Relaxed crystal structures

Sr3P4O13 (P-1), relaxed in r2SCAN:
{"group": "P-1", "cell": {"a": 7.285, "b": 7.732, "c": 10.184, "alpha": 102.32, "beta": 103.46, "gamma": 94.49}, "sites": [["Sr", "2i", 0.2074, 0.2173, 0.1374], ["Sr", "2i", 0.2528, 0.0223, 0.7591], ["Sr", "2i", 0.2852, 0.7703, 0.376], ["P", "2i", 0.1365, 0.4612, 0.86], ["P", "2i", 0.1698, 0.1914, 0.4884], ["P", "2i", 0.3249, 0.8111, 0.0241], ["P", "2i", 0.361, 0.538, 0.6545], ["O", "2i", 0.0273, 0.1799, 0.5737], ["O", "2i", 0.0442, 0.4864, 0.2141], ["O", "2i", 0.095, 0.129, 0.3325], ["O", "2i", 0.1248, 0.2821, 0.8936], ["O", "2i", 0.1635, 0.9003, 0.9521], ["O", "2i", 0.2349, 0.6027, 1.002], ["O", "2i", 0.2395, 0.4049, 0.5157], ["O", "2i", 0.2935, 0.4669, 0.7743], ["O", "2i", 0.3163, 0.7202, 0.6418], ["O", "2i", 0.3464, 0.1065, 0.5433], ["O", "2i", 0.3772, 0.8851, 0.181], ["O", "2i", 0.4332, 0.4865, 0.3181], ["O", "2i", 0.4948, 0.808, 0.9633]]}

Sr10O(PO4)6 (P-6), relaxed in r2SCAN:
{"group": "P-6", "cell": {"a": 9.778, "c": 7.286}, "sites": [["Sr", "2h", "1/3", "2/3", 0.2453], ["Sr", "2i", "2/3", "1/3", 0.2456], ["Sr", "3j", 0.228, 0.9888, 0], ["Sr", "3k", 0.7381, 0.0156, 0.5], ["P", "3j", 0.4095, 0.3759, 0], ["P", "3k", 0.6093, 0.6418, 0.5], ["O", "3j", 0.3387, 0.486, 0], ["O", "3k", 0.6705, 0.5235, 0.5], ["O", "3j", 0.5915, 0.4705, 0], ["O", "3k", 0.4261, 0.549, 0.5], ["O", "6l", 0.3568, 0.2711, 0.1736], ["O", "6l", 0.6676, 0.7509, 0.3309], ["O", "1a", 0, 0, 0]]}
